Relaxed point defects in Zn2SiO4 (R-3)

Each is one defect in a periodic cell, named by the atoms that it adds and removes. Nearby atoms may have rearranged, and its site needn't be the most stable one. Unless it was free, the lattice is the bulk crystal's, which may come from another functional.

V in place of one Si atom (O48Si11VZn24, atomic moments summing to 0.9 μB), loosely relaxed in r2SCAN:
84
Lattice="6.9719 -4.0252 6.1921 -6.9719 -4.0252 6.1921 0 -8.0504 -6.1921" pbc="T T T"
O 2.264 -9.329 -3.883
O -0.028 -5.466 -3.919
O -2.236 -9.345 -3.844
Zn -1.201 -5.442 -2.387
Zn -1.655 -10.384 -2.317
Zn 2.838 -8.344 -2.318
Zn 1.174 -10.639 -0.792
Zn -2.85 -7.817 -0.804
Zn 1.727 -5.74 -0.836
O -0.21 -5.496 -0.735
O -2.032 -9.598 -0.564
O 2.322 -9.042 -0.558
Zn -4.176 -12.298 0.771
O -2.276 -11.912 0.76
O 0.029 -10.66 0.77
Si -1.593 -10.431 0.775
Zn 5.742 -9.544 0.761
Si 2.833 -8.238 0.776
O 4.457 -8.092 0.764
O -2.281 -6.903 0.783
O 2.23 -6.715 0.768
V -1.187 -5.464 0.774
O -2.251 -4.017 0.771
Zn -1.581 -2.219 0.784
O -4.981 -10.531 0.939
O 4.622 -11.13 0.961
O 0.35 -2.514 0.959
O -1.981 -9.632 2.137
O 2.323 -8.973 2.136
O 2.492 -12.021 2.332
Si 4.113 -11.86 2.324
Zn 1.207 -10.569 2.308
Si -5.382 -9.729 2.295
O -4.715 -8.243 2.34
Zn -2.815 -7.88 2.341
Zn 1.646 -5.741 2.346
O -0.287 -5.561 2.308
O 2.206 -3.888 2.333
Si 1.253 -2.566 2.315
O -0.301 -13.588 2.55
O 4.943 -5.539 2.53
O -4.653 -5.027 2.537
O -4.921 -10.58 3.614
O 0.302 -2.514 3.647
O 4.609 -11.051 3.656
Si -1.258 -13.544 3.874
O -2.194 -12.212 3.866
Zn -1.578 -10.375 3.884
Zn 2.799 -8.27 3.891
O 4.694 -7.849 3.856
Si 5.386 -6.373 3.868
Si -4.148 -4.225 3.872
O -2.525 -4.073 3.869
Zn -1.246 -5.517 3.968
O 0.358 -10.522 4.057
O -2.323 -7.134 4.067
O 1.999 -6.503 4.095
O -0.36 -13.622 5.226
O 5.016 -5.532 5.211
O -4.657 -4.972 5.225
Zn 1.574 -13.791 5.401
O 2.179 -11.95 5.415
Si 1.255 -10.609 5.413
O -2.246 -9.396 5.423
O 2.281 -9.333 5.428
O -4.452 -7.997 5.439
Si -2.83 -7.867 5.425
Zn -5.766 -6.574 5.4
Si 1.589 -5.681 5.436
O 2.267 -4.198 5.431
Zn 4.155 -3.79 5.402
O -0.027 -5.442 5.459
O 0.303 -10.564 6.745
O -2.306 -7.066 6.752
O 2.017 -6.518 6.771
Zn -1.646 -10.375 6.984
Zn 2.812 -8.307 6.987
Zn -1.182 -5.463 7.005
Zn 1.184 -10.649 8.492
Zn -2.829 -7.777 8.496
Zn 1.651 -5.722 8.511
O 0.031 -10.648 10.049
O -2.282 -6.768 10.055
O 2.225 -6.728 10.059

Cu in place of one Zn atom (CuO48Si12Zn23, charge -1), loosely relaxed in r2SCAN:
84
Lattice="6.9719 -4.0252 6.1921 -6.9719 -4.0252 6.1921 0 -8.0504 -6.1921" pbc="T T T"
O 0.029 -5.468 -3.985
O -2.281 -9.395 -3.882
O 2.285 -9.343 -3.882
Zn -1.67 -10.328 -2.304
Zn 2.855 -8.338 -2.322
Cu -0.748 -5.416 -2.225
Zn 1.612 -5.739 -0.861
Zn 1.183 -10.648 -0.8
Zn -2.793 -7.693 -0.82
O 2.32 -9.043 -0.572
O -2.019 -9.54 -0.545
O -0.251 -5.48 -0.382
O 4.453 -8.085 0.725
O 2.227 -6.707 0.742
Zn -4.16 -12.295 0.773
O -2.255 -11.884 0.769
O 0.042 -10.648 0.764
Si -1.578 -10.398 0.775
Zn 5.71 -9.565 0.819
Si 2.829 -8.227 0.758
O -2.299 -6.746 0.804
O -2.214 -4.134 0.844
Zn -1.597 -2.303 0.768
O 4.602 -11.153 0.943
O -4.887 -10.502 0.929
Si -1.274 -5.467 0.852
O 0.346 -2.464 0.957
O -1.939 -9.588 2.141
O 2.32 -8.957 2.121
O -0.403 -5.567 2.23
O 2.473 -12.035 2.296
Si 4.107 -11.881 2.32
Zn 1.225 -10.559 2.308
Si -5.34 -9.711 2.283
O -4.676 -8.218 2.338
Zn -2.783 -7.834 2.32
Zn 1.54 -5.769 2.3
O 2.155 -3.908 2.33
Si 1.241 -2.558 2.31
O -0.307 -13.619 2.55
O 4.955 -5.507 2.526
O -4.634 -5.012 2.543
O 4.61 -11.084 3.625
O -4.843 -10.557 3.603
O 0.293 -2.494 3.646
O 4.763 -7.841 3.844
Si -1.256 -13.556 3.884
O -2.174 -12.208 3.853
Zn -1.578 -10.363 3.888
Zn 2.927 -8.29 3.866
Si 5.4 -6.368 3.859
Zn -1.26 -5.497 3.949
Si -4.15 -4.21 3.885
O -2.527 -4.036 3.907
O 0.362 -10.539 4.053
O -2.342 -7.113 4.076
O 1.953 -6.54 4.05
O -0.369 -13.64 5.241
O 5.016 -5.549 5.222
O -4.646 -4.974 5.234
Zn 1.578 -13.748 5.417
O 2.206 -11.917 5.434
Si 1.264 -10.589 5.408
O -2.216 -9.369 5.428
O 2.269 -9.3 5.405
O -4.468 -8.018 5.439
Si -2.85 -7.861 5.428
Zn -5.771 -6.584 5.4
Si 1.581 -5.709 5.397
O -0.037 -5.46 5.448
O 2.255 -4.222 5.382
Zn 4.155 -3.819 5.402
O 0.31 -10.533 6.74
O 2.026 -6.532 6.742
O -2.349 -7.044 6.759
Zn -1.648 -10.373 6.993
Zn 2.829 -8.321 6.979
Zn -1.189 -5.46 7.005
Zn 1.193 -10.649 8.486
Zn -2.876 -7.778 8.503
Zn 1.653 -5.736 8.493
O 0.06 -10.536 10.038
O -2.309 -6.76 10.059
O 2.199 -6.722 10.069

Cu in place of one Zn atom (CuO48Si12Zn23, charge +1, atomic moments summing to 1.9 μB), relaxed in r2SCAN:
84
Lattice="6.9719 -4.0252 6.1921 -6.9719 -4.0252 6.1921 0 -8.0504 -6.1921" pbc="T T T"
O -2.191 -9.32 -3.904
O 2.278 -9.328 -3.867
O -0.028 -5.519 -3.922
Zn -1.653 -10.35 -2.329
Zn 2.818 -8.321 -2.309
Zn -1.16 -5.45 -2.303
Zn 1.155 -10.665 -0.799
Zn -2.838 -7.779 -0.785
Zn 1.669 -5.711 -0.778
O -2.037 -9.572 -0.569
O 2.298 -9.052 -0.565
O -0.29 -5.551 -0.561
O 4.443 -8.132 0.729
O -2.189 -4.162 0.739
Zn -4.149 -12.317 0.781
O -2.257 -11.902 0.771
O 0.029 -10.638 0.774
Si -1.594 -10.41 0.769
Cu 5.711 -9.494 0.809
Si 2.785 -8.262 0.769
O -2.274 -6.778 0.773
O 2.264 -6.719 0.783
Si -1.251 -5.498 0.772
Zn -1.564 -2.328 0.779
O 4.606 -11.042 0.95
O -4.961 -10.536 0.958
O 0.37 -2.496 0.955
O -1.999 -9.601 2.125
O 2.327 -8.996 2.138
O -0.354 -5.562 2.13
O 2.523 -12.018 2.313
Si 4.141 -11.844 2.327
Zn 1.198 -10.59 2.317
Si -5.356 -9.729 2.313
O -4.715 -8.235 2.331
Zn -2.8 -7.828 2.322
Zn 1.579 -5.728 2.325
O 2.205 -3.892 2.346
Si 1.26 -2.562 2.316
O 4.945 -5.557 2.528
O -4.648 -5.01 2.534
O -0.288 -13.553 2.589
O 0.298 -2.518 3.642
O 4.642 -11.048 3.657
O -4.94 -10.552 3.661
O 4.702 -7.881 3.819
O -2.51 -4.047 3.835
Si -1.271 -13.534 3.894
O -2.208 -12.208 3.906
Zn -1.595 -10.356 3.864
Zn 2.793 -8.265 3.891
Si 5.388 -6.398 3.865
Zn -1.217 -5.501 3.881
Si -4.132 -4.21 3.868
O 0.34 -10.559 4.057
O -2.322 -7.107 4.064
O 1.98 -6.501 4.066
O 4.996 -5.585 5.222
O -4.632 -4.957 5.224
O -0.384 -13.601 5.301
Zn 1.585 -13.795 5.425
O 2.183 -11.956 5.412
Si 1.241 -10.619 5.411
O -2.233 -9.38 5.419
O 2.255 -9.335 5.421
O -4.451 -7.995 5.44
Si -2.826 -7.849 5.423
Zn -5.747 -6.547 5.399
Si 1.588 -5.69 5.422
O -0.029 -5.434 5.424
O 2.277 -4.207 5.445
Zn 4.166 -3.832 5.406
O 0.289 -10.603 6.748
O -2.303 -7.056 6.761
O 2.021 -6.536 6.756
Zn -1.655 -10.357 6.975
Zn 2.841 -8.326 6.975
Zn -1.162 -5.456 6.999
Zn 1.189 -10.626 8.495
Zn -2.83 -7.781 8.501
Zn 1.665 -5.725 8.496
O 0.034 -10.673 10.055
O -2.24 -6.794 10.082
O 2.22 -6.713 10.068

Cu in place of one Zn atom (CuO48Si12Zn23, charge +3), loosely relaxed in r2SCAN:
84
Lattice="6.9719 -4.0252 6.1921 -6.9719 -4.0252 6.1921 0 -8.0504 -6.1921" pbc="T T T"
O -2.316 -9.47 -3.937
O 2.231 -9.335 -3.851
Zn -1.676 -10.356 -2.334
Zn 2.859 -8.436 -2.276
Cu -1.122 -6.076 -1.942
Zn 1.874 -5.684 -0.846
Zn 1.09 -10.656 -0.715
Zn -2.958 -7.865 -0.731
O -2.15 -9.626 -0.57
O -0.12 -5.467 -0.566
O 2.263 -9.063 -0.537
O -2.175 -4.195 0.55
O -2.273 -12 0.715
Si -1.73 -10.483 0.746
Zn 5.467 -9.466 0.681
O 4.357 -7.955 0.692
O -2.084 -6.812 0.665
Si -1.162 -5.444 0.742
Zn -1.577 -2.352 0.745
Zn -4.176 -12.427 0.754
Si 2.736 -8.206 0.77
O 2.088 -6.713 0.771
O -0.113 -10.493 0.877
O 4.716 -11.184 0.973
O -4.864 -10.554 0.973
O 0.34 -2.522 0.973
O -2.512 -9.768 2.097
O 2.332 -8.994 2.135
O -0.352 -5.461 2.134
Si -4.266 -9.777 2.247
O 2.482 -12.027 2.282
Si 4.099 -11.971 2.254
Zn 1.19 -10.592 2.314
O -4.538 -8.189 2.261
Zn -2.78 -7.365 2.345
Zn 1.587 -5.708 2.345
Si 1.218 -2.57 2.349
O 2.186 -3.883 2.36
O 4.998 -5.468 2.494
O -4.512 -5.136 2.504
O -0.247 -13.584 2.586
O 5.552 -8.803 2.998
O -4.614 -10.529 3.638
O 4.711 -7.828 3.617
O 4.624 -11.274 3.655
O 0.269 -2.531 3.687
Si 5.491 -6.257 3.807
O -2.497 -4.056 3.822
Si -1.216 -13.565 3.894
O -2.178 -12.25 3.853
Zn -1.617 -10.422 3.916
Zn 2.64 -8.294 3.889
Zn -1.12 -5.384 3.941
Si -4.111 -4.261 3.851
O 0.315 -10.494 4.048
O -2.176 -7.043 4.083
O 2.066 -6.47 4.076
O 4.954 -5.638 5.182
O -4.618 -5.015 5.195
O -0.385 -13.608 5.312
O -4.385 -7.935 5.349
Zn 1.544 -13.878 5.431
O 2.122 -12 5.38
Si 1.22 -10.64 5.397
O 2.298 -9.395 5.417
O -2.22 -9.34 5.381
Si -2.763 -7.796 5.405
Zn -5.744 -6.575 5.44
Si 1.653 -5.668 5.445
Zn 4.175 -3.83 5.39
O 0.037 -5.431 5.462
O 2.284 -4.163 5.48
O 0.299 -10.611 6.751
O -2.288 -7.043 6.766
O 2.101 -6.54 6.754
Zn -1.626 -10.288 6.941
Zn 2.843 -8.334 6.963
Zn -1.104 -5.504 7.028
Zn 1.207 -10.689 8.471
Zn -2.868 -7.709 8.495
Zn 1.684 -5.767 8.507
O 0.085 -10.628 10.04
O -2.221 -6.806 10.079
O 2.185 -6.797 10.052

Cu in place of one Zn atom (CuO48Si12Zn23, charge +2, atomic moments summing to 2.8 μB), relaxed in r2SCAN:
84
Lattice="6.9719 -4.0252 6.1921 -6.9719 -4.0252 6.1921 0 -8.0504 -6.1921" pbc="T T T"
O -2.221 -9.38 -3.867
O 2.276 -9.319 -3.868
O -0.095 -5.507 -3.817
Zn -1.638 -10.38 -2.306
Zn 2.832 -8.33 -2.297
Cu -1.229 -5.47 -2.281
Zn 1.184 -10.637 -0.786
Zn -2.832 -7.783 -0.796
Zn 1.658 -5.725 -0.773
O -2.03 -9.566 -0.566
O -0.32 -5.484 -0.585
O 2.34 -9.053 -0.549
Zn -4.187 -12.27 0.792
O -2.283 -11.887 0.76
O 0.029 -10.645 0.776
Si -1.588 -10.402 0.772
Zn 5.735 -9.544 0.771
Si 2.838 -8.242 0.781
O 4.467 -8.084 0.779
O -2.261 -6.78 0.761
O 2.217 -6.725 0.78
Si -1.27 -5.48 0.781
O -2.207 -4.15 0.764
Zn -1.565 -2.318 0.79
O 4.645 -11.147 0.945
O -5.069 -10.525 0.982
O 0.368 -2.498 0.96
O -1.999 -9.603 2.131
O 2.353 -8.989 2.146
O -0.351 -5.551 2.118
O 2.511 -12.025 2.34
Si 4.133 -11.897 2.289
Zn 1.215 -10.572 2.307
O -4.74 -8.242 2.34
Zn -2.825 -7.843 2.303
Zn 1.584 -5.731 2.326
O 2.202 -3.89 2.331
Si 1.259 -2.55 2.323
Si -5.413 -9.726 2.357
O -0.3 -13.564 2.534
O 4.937 -5.575 2.543
O -4.635 -5.015 2.542
O 4.657 -11.067 3.624
O -4.967 -10.566 3.679
O 0.311 -2.514 3.656
Si -1.248 -13.545 3.867
O -2.196 -12.21 3.859
Zn -1.575 -10.367 3.871
Zn 2.791 -8.262 3.885
O 4.75 -7.905 3.871
Si 5.421 -6.377 3.879
Zn -1.213 -5.532 3.873
Si -4.132 -4.211 3.877
O -2.501 -4.074 3.861
O -2.345 -7.115 4.044
O 0.363 -10.54 4.054
O 2.015 -6.496 4.063
O -0.359 -13.591 5.237
O 4.996 -5.596 5.233
O -4.637 -4.948 5.238
Zn 1.575 -13.781 5.411
O 2.206 -11.942 5.417
Si 1.262 -10.603 5.409
O -2.229 -9.381 5.411
O 2.291 -9.328 5.417
O -4.459 -8.007 5.435
Si -2.828 -7.858 5.412
Zn -5.736 -6.545 5.413
Si 1.592 -5.686 5.418
O -0.029 -5.451 5.405
O 2.276 -4.201 5.429
Zn 4.176 -3.826 5.388
O 0.316 -10.574 6.746
O -2.32 -7.057 6.747
O 2.026 -6.521 6.756
Zn -1.634 -10.364 6.969
Zn 2.82 -8.307 6.982
Zn -1.179 -5.456 6.973
Zn 1.195 -10.618 8.493
Zn -2.825 -7.785 8.493
Zn 1.65 -5.73 8.505
O 0.053 -10.668 10.061
O -2.247 -6.791 10.054
O 2.242 -6.712 10.069

Cu in place of one Zn atom (CuO96Si24Zn47, atomic moments summing to 1 μB), relaxed in r2SCAN:
168
Lattice="-6.9719 12.0756 0 6.9719 12.0756 0 0 8.0504 -12.3841" pbc="T T T"
O 0.311 13.604 -11.828
O -2.33 17.089 -11.826
O 2.014 17.628 -11.826
Zn -1.247 10.582 -11.627
O -2.515 12.047 -11.637
Zn -1.64 13.785 -11.594
Zn 2.834 15.845 -11.599
O 4.775 15.955 -11.631
Zn 5.396 17.79 -11.616
Zn -1.196 18.693 -11.596
Zn -4.181 19.931 -11.597
O -2.278 20.31 -11.622
O 0.038 21.542 -11.603
Si -1.582 21.785 -11.607
Si 2.834 23.971 -11.606
O -2.282 25.417 -11.609
O 2.223 25.488 -11.604
Si -1.262 26.697 -11.61
O 4.649 21.041 -11.427
O -5.028 21.683 -11.416
O 0.361 29.712 -11.422
O -1.975 22.598 -10.253
O -0.363 26.63 -10.254
O 2.353 23.223 -10.24
Si 1.539 10.431 -10.068
O -0.075 10.712 -10.104
Zn 1.2 13.52 -10.083
Zn -2.842 16.372 -10.075
Si -5.715 17.573 -10.064
Zn 1.648 18.43 -10.073
O 4.721 18.756 -10.084
O -4.696 18.856 -10.061
Si 4.151 20.29 -10.07
Zn 1.233 21.625 -10.071
Zn -2.807 24.354 -10.071
Zn 1.574 26.471 -10.06
O 2.263 11.893 -10.042
O -4.78 16.236 -10.046
O 2.522 20.175 -10.034
O -2.022 14.584 -9.842
O 2.336 15.12 -9.847
O -0.31 18.623 -9.847
O 1.945 9.571 -8.732
O -6.664 17.617 -8.73
O 4.715 21.049 -8.732
Cu -1.189 10.647 -8.506
O -2.191 12.262 -8.515
O 0.071 13.56 -8.512
Si -1.544 13.767 -8.508
Si 2.843 15.92 -8.51
O 4.468 16.063 -8.523
O -2.277 17.38 -8.516
O 2.236 17.441 -8.511
Zn 5.326 17.812 -8.501
Si -1.264 18.667 -8.515
Zn -4.152 19.885 -8.505
O -2.206 20 -8.531
Zn -1.569 21.835 -8.511
Zn 2.861 23.945 -8.502
Zn -1.229 26.68 -8.511
O 0.366 21.67 -8.328
O -2.343 25.083 -8.327
O 2.004 25.695 -8.323
O -1.968 14.558 -7.152
O 2.339 15.174 -7.152
O -0.366 18.603 -7.157
Zn 1.593 10.382 -6.981
O 2.498 12.109 -6.952
Si 4.122 12.257 -6.972
Zn 1.233 13.577 -6.962
Si -5.382 14.437 -6.973
O -4.699 15.918 -6.958
Zn -2.801 16.319 -6.975
Zn -5.78 17.537 -6.98
Zn 1.576 18.432 -6.974
O 2.201 20.267 -6.957
Zn 4.15 20.395 -6.979
Si 1.268 21.603 -6.974
O -2.242 22.813 -6.974
O 2.292 22.882 -6.979
O -0.031 26.749 -6.981
O -4.65 19.145 -6.755
O -0.359 10.578 -6.735
O 4.951 18.601 -6.745
O 4.637 13.061 -5.64
O -4.955 13.598 -5.634
O 0.318 21.658 -5.639
O 0.038 5.431 -5.418
O -2.31 9.331 -5.402
O 2.217 9.396 -5.428
Si -1.295 10.614 -5.397
Zn -4.165 11.805 -5.398
O -2.224 11.953 -5.404
Zn -1.584 13.781 -5.408
Zn 5.782 14.661 -5.419
Zn 2.798 15.897 -5.403
O 4.7 16.276 -5.43
Si 5.391 17.753 -5.415
Zn -1.232 18.641 -5.414
Si -4.142 19.951 -5.422
O -2.517 20.097 -5.433
Zn -1.641 21.838 -5.409
O 0.354 13.615 -5.226
O -2.337 17.039 -5.227
O 1.962 17.655 -5.231
O -1.97 6.491 -4.058
O 2.32 7.129 -4.066
O -0.378 10.539 -4.053
Zn 1.22 5.523 -3.879
Zn -2.803 8.247 -3.872
Zn 1.564 10.372 -3.879
O 2.185 12.21 -3.856
Zn 4.126 12.339 -3.888
Si 1.251 13.546 -3.869
Zn -5.331 14.397 -3.885
O -2.244 14.769 -3.871
O 2.269 14.828 -3.869
O -4.47 16.145 -3.86
Si -2.846 16.291 -3.873
Si 1.573 18.466 -3.874
O -0.046 18.714 -3.875
O 2.266 19.941 -3.855
Zn 1.19 21.559 -3.882
O 6.657 14.582 -3.666
O -2.02 22.631 -3.658
O -4.66 11.091 -3.644
O 0.301 13.591 -2.535
O -2.334 17.091 -2.538
O 2.009 17.619 -2.54
Zn -1.58 5.724 -2.312
Zn 2.793 7.848 -2.318
Zn -1.231 10.584 -2.305
Si -4.141 11.894 -2.313
O -2.516 12.037 -2.326
O 4.686 13.347 -2.329
O -4.739 13.419 -2.318
Zn -1.653 13.783 -2.309
Si 5.705 14.628 -2.334
Zn 2.827 15.835 -2.306
O 4.768 15.963 -2.345
Zn -1.196 18.69 -2.311
O -2.277 20.307 -2.342
O 0.034 21.533 -2.323
Si -1.584 21.782 -2.326
O 0.359 5.568 -2.134
O -2.337 8.982 -2.129
O 1.962 9.608 -2.133
O -0.368 2.488 -0.98
O 4.997 10.518 -0.97
O -4.65 11.151 -0.957
Si 1.258 5.502 -0.778
O -2.242 6.712 -0.775
O 2.278 6.783 -0.778
Si -2.844 8.235 -0.774
Si 1.577 10.422 -0.776
O -0.043 10.669 -0.772
O 2.269 11.898 -0.762
Zn 4.172 12.278 -0.791
Zn 1.185 13.511 -0.785
Zn -5.404 14.402 -0.779
O -4.781 16.24 -0.759
Zn -2.84 16.364 -0.788
Zn 1.64 18.419 -0.789
O 2.503 20.165 -0.761
Zn 1.222 21.62 -0.783
O -2.02 14.58 -0.556
O 2.315 15.116 -0.552
O -0.314 18.601 -0.561

Cr in place of one Si atom (CrO48Si11Zn24, charge +2), relaxed in r2SCAN:
84
Lattice="6.9719 -4.0252 6.1921 -6.9719 -4.0252 6.1921 0 -8.0504 -6.1921" pbc="T T T"
O 2.243 -9.335 -3.904
O -0.048 -5.437 -3.904
O -2.24 -9.371 -3.847
Zn -1.238 -5.448 -2.422
Zn -1.629 -10.364 -2.298
Zn 2.833 -8.353 -2.337
Zn -2.909 -7.872 -0.852
Zn 1.184 -10.634 -0.797
Zn 1.833 -5.738 -0.839
O -1.993 -9.55 -0.555
O 2.327 -9.041 -0.571
O -0.291 -5.53 -0.577
O -2.269 -11.886 0.728
Zn 5.727 -9.526 0.747
Zn -4.164 -12.287 0.772
O 0.047 -10.663 0.769
Si -1.567 -10.418 0.773
Si 2.824 -8.25 0.769
O 4.443 -8.073 0.778
O -2.255 -6.821 0.783
O 2.173 -6.731 0.76
Cr -1.247 -5.5 0.78
O -2.207 -4.158 0.775
Zn -1.545 -2.17 0.79
O -5.003 -10.536 0.947
O 0.332 -2.574 0.948
O 4.647 -11.137 0.971
O -1.944 -9.602 2.134
O 2.324 -8.972 2.138
O -0.337 -5.552 2.158
Si 4.131 -11.87 2.324
Zn 1.21 -10.568 2.312
Si -5.407 -9.729 2.293
O -4.725 -8.242 2.328
Zn 1.753 -5.746 2.346
O 2.208 -3.901 2.3
Si 1.251 -2.579 2.304
O 2.513 -12.005 2.363
Zn -2.852 -7.94 2.397
O -0.293 -13.577 2.544
O -4.616 -5.047 2.524
O 4.883 -5.577 2.555
O -4.976 -10.579 3.628
O 0.304 -2.558 3.638
O 4.653 -11.084 3.676
O -2.203 -12.202 3.835
O -2.489 -4.063 3.782
Si -1.259 -13.532 3.864
Zn -1.558 -10.381 3.893
Zn 2.786 -8.287 3.886
Si 5.367 -6.384 3.894
Si -4.119 -4.217 3.854
O 4.694 -7.876 3.962
O -2.299 -7.12 4.049
Zn -1.253 -5.498 4.004
O 0.377 -10.502 4.071
O 1.959 -6.522 4.078
O -0.368 -13.59 5.223
O 4.977 -5.558 5.243
O -4.598 -4.973 5.21
Zn 1.549 -13.822 5.397
Si 1.256 -10.608 5.432
O -2.276 -9.394 5.415
O 2.341 -9.367 5.445
O -4.45 -7.976 5.409
Si -2.82 -7.85 5.421
Zn -5.746 -6.531 5.397
Si 1.598 -5.666 5.421
O -0.021 -5.441 5.445
O 2.278 -4.194 5.4
Zn 4.163 -3.771 5.403
O 2.164 -11.964 5.47
O -2.299 -7.052 6.744
O 0.303 -10.516 6.76
O 2.053 -6.485 6.766
Zn -1.65 -10.361 6.985
Zn 2.655 -8.287 6.989
Zn -1.178 -5.441 7.011
Zn 1.156 -10.653 8.512
Zn -2.809 -7.766 8.494
Zn 1.652 -5.688 8.526
O 0.015 -10.647 10.071
O -2.274 -6.766 10.051
O 2.251 -6.726 10.05

Cr in place of one Si atom (CrO48Si11Zn24, atomic moments summing to 1.8 μB), loosely relaxed in r2SCAN:
84
Lattice="6.9719 -4.0252 6.1921 -6.9719 -4.0252 6.1921 0 -8.0504 -6.1921" pbc="T T T"
O 2.264 -9.331 -3.882
O -0.024 -5.467 -3.895
O -2.237 -9.353 -3.845
Zn -1.656 -10.383 -2.309
Zn 2.839 -8.344 -2.317
Zn -1.183 -5.447 -2.349
Zn 1.178 -10.637 -0.792
Zn -2.848 -7.798 -0.806
Zn 1.721 -5.747 -0.82
O -0.215 -5.536 -0.679
O -2.029 -9.581 -0.562
O 2.33 -9.045 -0.557
Zn -4.173 -12.295 0.776
O -2.272 -11.902 0.76
O 0.031 -10.652 0.769
Si -1.59 -10.42 0.775
Zn 5.757 -9.554 0.774
Si 2.848 -8.245 0.776
O 4.472 -8.104 0.764
O -2.348 -6.831 0.777
O 2.262 -6.716 0.77
Cr -1.242 -5.444 0.767
O -2.28 -4.03 0.77
Zn -1.582 -2.23 0.786
O -4.985 -10.53 0.946
O 4.632 -11.137 0.961
O 0.347 -2.512 0.961
O -1.978 -9.613 2.134
O 2.332 -8.978 2.135
O -0.293 -5.598 2.246
O 2.498 -12.021 2.332
Si 4.119 -11.863 2.324
Zn 1.211 -10.569 2.308
Si -5.377 -9.726 2.305
O -4.707 -8.242 2.341
Zn -2.807 -7.857 2.335
Zn 1.635 -5.745 2.327
O 2.203 -3.891 2.333
Si 1.252 -2.568 2.316
O -0.302 -13.587 2.545
O 4.948 -5.544 2.534
O -4.662 -5.025 2.543
O -4.916 -10.577 3.624
O 0.301 -2.514 3.649
O 4.62 -11.052 3.654
Si -1.256 -13.545 3.873
O -2.193 -12.212 3.863
Zn -1.583 -10.371 3.878
Zn 2.803 -8.266 3.888
O 4.7 -7.858 3.863
Si 5.39 -6.38 3.872
Zn -1.229 -5.525 3.921
Si -4.141 -4.225 3.874
O -2.517 -4.078 3.859
O 0.353 -10.533 4.053
O -2.326 -7.126 4.068
O 1.997 -6.499 4.083
O -0.359 -13.624 5.227
O 5.013 -5.543 5.216
O -4.65 -4.97 5.229
Zn 1.576 -13.791 5.404
O 2.18 -11.949 5.411
Si 1.25 -10.612 5.409
O -2.234 -9.389 5.423
O 2.264 -9.327 5.42
O -4.45 -8.004 5.442
Si -2.828 -7.864 5.425
Zn -5.757 -6.575 5.405
Si 1.585 -5.678 5.426
O -0.032 -5.437 5.436
O 2.268 -4.198 5.43
Zn 4.16 -3.795 5.402
O 0.303 -10.569 6.745
O -2.308 -7.062 6.754
O 2.004 -6.515 6.766
Zn -1.649 -10.378 6.983
Zn 2.771 -8.311 6.989
Zn -1.178 -5.458 6.993
Zn 1.183 -10.655 8.494
Zn -2.83 -7.78 8.497
Zn 1.651 -5.72 8.514
O 0.035 -10.652 10.057
O -2.28 -6.771 10.055
O 2.236 -6.726 10.062

Cr in place of one Si atom (CrO48Si11Zn24, charge -2, atomic moments summing to 3.2 μB), loosely relaxed in r2SCAN:
84
Lattice="6.9719 -4.0252 6.1921 -6.9719 -4.0252 6.1921 0 -8.0504 -6.1921" pbc="T T T"
O 2.244 -9.343 -3.882
O 0.016 -5.558 -3.878
O -2.202 -9.308 -3.807
Zn -1.686 -10.393 -2.29
Zn 2.851 -8.391 -2.305
Zn -1.112 -5.464 -2.297
Zn 1.166 -10.644 -0.791
Zn 1.791 -5.774 -0.817
Zn -2.847 -7.706 -0.744
O -0.088 -5.607 -0.7
O -2.039 -9.531 -0.555
O 2.352 -9.069 -0.536
Cr -1.292 -5.36 0.715
Zn -4.159 -12.311 0.781
O -2.266 -11.866 0.772
O 0.022 -10.615 0.773
Si -1.599 -10.376 0.777
Zn 5.822 -9.595 0.783
Si 2.896 -8.271 0.79
O 4.523 -8.166 0.775
O 2.407 -6.715 0.774
O -2.695 -6.611 0.808
O -2.425 -3.919 0.806
Zn -1.614 -2.218 0.8
O -4.942 -10.526 0.935
O 4.626 -11.13 0.968
O 0.331 -2.535 0.963
O -1.989 -9.559 2.128
O 2.346 -8.98 2.148
O -0.254 -5.837 2.185
O 2.498 -12.019 2.328
Si 4.119 -11.838 2.346
Zn 1.208 -10.564 2.315
Si -5.33 -9.753 2.315
Zn -2.804 -7.773 2.3
Zn 1.627 -5.783 2.304
O 2.198 -3.905 2.343
Si 1.238 -2.589 2.316
O -4.709 -8.256 2.371
O -0.304 -13.581 2.533
O 4.963 -5.549 2.536
O -4.742 -5.013 2.575
O -4.799 -10.596 3.609
O 0.287 -2.536 3.65
O 4.586 -11 3.667
Zn -1.189 -5.533 3.797
Si -1.245 -13.552 3.868
O -2.183 -12.221 3.877
Zn -1.639 -10.356 3.863
Zn 2.833 -8.263 3.908
O 4.731 -7.869 3.868
Si 5.406 -6.384 3.875
Si -4.153 -4.235 3.879
O -2.525 -4.106 3.872
O 0.294 -10.585 4.03
O -2.325 -7.112 4.072
O 2.051 -6.478 4.093
O -0.334 -13.665 5.212
O 5.052 -5.516 5.205
O -4.668 -4.971 5.241
Zn 1.616 -13.775 5.399
O 2.166 -11.93 5.361
Si 1.199 -10.623 5.384
O -2.199 -9.367 5.435
O 2.121 -9.28 5.385
Si -2.804 -7.843 5.431
Zn -5.761 -6.607 5.406
Si 1.57 -5.673 5.418
O -0.042 -5.39 5.374
Zn 4.16 -3.792 5.406
O -4.42 -7.999 5.466
O 2.27 -4.197 5.466
O 0.274 -10.632 6.737
O -2.287 -7.041 6.763
O 1.901 -6.53 6.764
Zn -1.678 -10.404 6.986
Zn 2.71 -8.359 6.991
Zn -1.156 -5.429 6.957
Zn 1.188 -10.677 8.473
Zn -2.831 -7.791 8.491
Zn 1.658 -5.727 8.509
O 0.047 -10.674 10.049
O -2.285 -6.767 10.049
O 2.264 -6.718 10.063
